Relaxed structures from a DFT study of one S atom on free-standing graphene with a single C vacancy

They can include metastable forms, forms that only their symmetry keeps from distorting, and reference structures, such as a clean host or a free molecule. Many lattices were held, and may come from another functional. Learned potentials proposed many of the starting structures, and made any amorphous part.

A sheet (71 C and 1 S atoms), relaxed in r2SCAN+rVV10:
72
Lattice="14.7365 0 0 -7.3683 12.7622 0 0 0 14" pbc="T T F"
C -1.232 6.38 6.329
C 1.225 6.381 6.33
C -1.232 7.798 6.3
C 1.225 7.798 6.3
C -2.46 8.507 6.33
C -0.004 8.507 6.29
C 2.452 8.507 6.331
C -0.004 9.925 6.301
C -1.231 10.635 6.331
C 1.224 10.635 6.331
C 4.917 0.002 6.443
C 7.365 0.001 6.366
C 9.812 0.002 6.444
C 7.365 1.418 6.394
C 6.137 2.128 6.421
C 8.592 2.128 6.421
C 6.139 3.545 6.42
C 8.591 3.545 6.419
C 2.459 4.259 6.442
C 4.91 4.253 6.42
C 7.365 4.253 6.41
C 9.819 4.253 6.42
C 12.271 4.259 6.442
C -2.461 5.673 6.364
C -0.003 5.674 6.357
C 2.454 5.673 6.365
C 4.909 5.671 6.393
C 7.365 5.669 6.419
C 9.82 5.671 6.392
C 3.682 6.379 6.365
C 6.138 6.379 6.42
C 8.591 6.379 6.419
C 11.047 6.38 6.364
C -3.687 7.796 6.364
C 3.68 7.796 6.365
C 4.907 8.499 6.442
C 9.822 8.499 6.442
C -2.457 9.924 6.358
C 2.45 9.924 6.358
C -1.229 12.053 6.365
C 1.222 12.053 6.366
C 4.914 1.419 6.478
C 9.816 1.419 6.479
C 3.685 3.547 6.478
C 11.045 3.547 6.478
C -1.238 3.56 6.518
C 1.231 3.56 6.518
C -0.003 4.259 6.458
C 6.136 7.793 6.477
C 8.593 7.793 6.477
C -4.905 9.912 6.518
C 4.898 9.912 6.518
C -3.683 10.632 6.459
C 3.675 10.631 6.46
C 3.663 12.05 6.52
C -3.671 12.05 6.519
C 3.684 2.128 6.569
C 11.046 2.128 6.57
C 7.365 8.503 6.568
C 2.472 1.428 6.742
C 12.258 1.428 6.743
C 1.239 2.157 6.738
C 13.49 2.157 6.738
C 7.365 9.903 6.741
C 6.117 10.606 6.737
C 8.612 10.606 6.737
C -4.882 12.759 6.738
C 4.874 12.759 6.74
C -0.004 1.548 6.918
C -6.031 11.987 6.917
C 6.023 11.987 6.919
S 7.365 12.761 7.71
